Relaxed structures: Fm-3m LaSe(100) on F-43m TiPtSn(100)

2 cells of LaSe(100) on 2 of TiPtSn(100), with [010] along [001]; the film is strained by +1.6% and +1.6% in the plane and −0.3% along its normal. The learned potential PET-MAD placed the film on the substrate, for up to three pairs of terminations. DFT then relaxed up to 6 Å on each side of the interface, with the rest of the substrate held and the rest of the film rigid, and the same atoms of each slab alone.

The interface (8 La, 16 Pt, 8 Se, 16 Sn and 16 Ti atoms), relaxed in r2SCAN+rVV10:
64
Lattice="4.3688 4.3688 0 -4.3688 4.3688 0 0 0 50.4" pbc="T T F"
Pt -0.005 6.55 7.671
Sn -0.004 0.301 8.635
Sn -0.007 4.059 8.634
Ti -2.089 6.554 8.965
Ti 2.078 6.552 8.967
Pt -2.188 4.367 10.364
Pt 2.181 4.365 10.362
Ti 0 0.002 11.872
Sn -2.183 2.182 11.934
Ti 0 4.369 11.871
Sn -2.184 6.551 11.934
Pt 0 2.184 13.444
Pt 0 6.553 13.444
Sn 0 0 14.989
Ti -2.184 2.184 14.989
Ti 2.184 2.184 14.989
Sn 0 4.369 14.989
Pt -2.184 4.369 16.534
Pt 2.184 4.369 16.534
Ti 0 0 18.078
Sn -2.184 2.184 18.078
Sn 2.184 2.184 18.078
Ti 0 4.369 18.078
Pt 0 2.184 19.623
Pt 0 6.553 19.623
Sn 0 0 21.168
Ti -2.184 2.184 21.168
Ti 2.184 2.184 21.168
Sn 0 4.369 21.168
Pt -2.184 4.369 22.712
Pt 2.184 4.369 22.712
Ti 0 0 24.257
Sn -2.184 2.184 24.257
Sn 2.184 2.184 24.257
Ti 0 4.369 24.257
Pt 0 2.184 25.801
Pt 0 6.553 25.801
Sn 0 0.001 27.348
Ti -2.184 2.184 27.333
Ti 2.184 2.184 27.333
Sn 0 4.367 27.348
Pt -2.184 4.369 28.853
Pt 2.184 4.369 28.853
Sn -1.99 6.553 30.373
Sn 1.991 6.553 30.374
Ti 0.001 4.435 30.517
Ti 0.001 8.672 30.519
Pt 0.001 2.184 31.642
Se 0.001 4.38 33.446
Se 0.001 8.716 33.446
La -2.103 6.547 33.599
La 2.106 6.548 33.599
Se -2.175 2.177 36.589
La 0.002 4.362 36.576
Se -2.19 6.546 36.588
La 0.002 8.731 36.575
Se 0.002 4.361 39.571
La -2.182 6.546 39.609
La 2.187 6.546 39.609
Se 0.002 8.73 39.571
La 0.001 4.365 42.458
La 0.001 8.734 42.458
Se -2.182 6.549 42.738
Se 2.187 6.549 42.738

The strained slab of Fm-3m LaSe(100) alone (8 La and 8 Se atoms), relaxed in r2SCAN+rVV10:
16
Lattice="4.3688 4.3688 0 -4.3688 4.3688 0 0 0 22.4" pbc="T T F"
Se -4.365 4.367 6.549
Se 0.004 4.364 6.549
La -2.178 6.551 6.832
La 2.184 6.551 6.832
La 0.005 4.365 9.675
Se -2.184 6.545 9.72
Se 2.19 6.546 9.72
La 0.002 8.726 9.675
Se 0.004 4.36 12.684
La -2.18 6.544 12.722
La 2.189 6.544 12.722
Se 0.004 8.728 12.684
La 0.003 4.363 15.57
La 0.003 8.732 15.57
Se -2.18 6.547 15.851
Se 2.189 6.547 15.851
